Relaxed structures: Fm-3m LiBr(110) on F-43m SiGe(110)

1 cell of LiBr(110) on 1 of SiGe(110), with [1-10] along [1-10]; the film is strained by +1.6% and +1.6% in the plane and −0.7% along its normal. The learned potential PET-MAD placed the film on the substrate, for up to three pairs of terminations. DFT then relaxed up to 6 Å on each side of the interface, with the rest of the substrate held and the rest of the film rigid, and the same atoms of each slab alone.

The interface (10 Br, 12 Ge, 2 H, 10 Li and 12 Si atoms), relaxed in r2SCAN+rVV10:
46
Lattice="3.9106 0 0 0 5.5305 0 0 0 56" pbc="T T F"
H 0.014 0.519 7.045
H 1.962 3.64 7.015
Si 0.007 1.399 8.253
Ge 1.963 2.748 8.268
Ge 0.007 0.002 10.188
Si 1.961 4.153 10.187
Si 0.003 1.384 12.14
Ge 1.959 2.767 12.142
Ge 0 0 14.096
Si 1.955 4.148 14.096
Si 0 1.383 16.051
Ge 1.955 2.765 16.051
Ge 0 0 18.007
Si 1.955 4.148 18.007
Si 0 1.383 19.962
Ge 1.955 2.765 19.962
Ge 0 0 21.918
Si 1.955 4.148 21.918
Si 0 1.383 23.873
Ge 1.955 2.765 23.873
Ge 3.91 0.008 25.834
Si 1.954 4.154 25.829
Si 3.909 1.356 27.811
Ge 1.954 2.73 27.776
Si 1.954 4.38 29.492
Ge 3.909 0.195 29.91
Br 1.954 3.248 31.826
Li 1.953 0.653 31.898
Li 3.909 3.382 33.708
Br 3.909 0.569 33.807
Br 1.953 3.335 35.645
Li 1.953 0.573 35.663
Br 3.908 0.57 37.573
Li 3.908 3.336 37.573
Li 1.953 0.57 39.483
Br 1.953 3.336 39.483
Br 3.908 0.57 41.393
Li 3.908 3.336 41.393
Li 1.953 0.57 43.303
Br 1.953 3.336 43.303
Li 3.909 3.341 45.107
Br 3.907 0.567 45.191
Br 1.957 3.338 47.071
Li 1.965 0.578 47.297
Li 0.002 3.339 48.663
Br 0.007 0.565 49.032

The strained slab of Fm-3m LiBr(110) alone (10 Br and 10 Li atoms), relaxed in r2SCAN+rVV10:
20
Lattice="3.9106 0 0 0 5.5305 0 0 0 30.24" pbc="T T F"
Br 1.96 3.323 6.525
Li 1.955 0.726 6.908
Li 0.008 3.355 8.257
Br 0.001 0.56 8.489
Br 1.954 3.33 10.365
Li 1.957 0.58 10.453
Br 3.91 0.572 12.256
Li 3.91 3.337 12.256
Li 1.955 0.572 14.166
Br 1.955 3.337 14.166
Br 3.91 0.572 16.076
Li 3.91 3.337 16.076
Li 1.955 0.572 17.986
Br 1.955 3.337 17.986
Li 0 3.342 19.79
Br 3.909 0.569 19.874
Br 1.959 3.34 21.755
Li 1.967 0.58 21.98
Li 0.003 3.341 23.346
Br 0.009 0.566 23.715
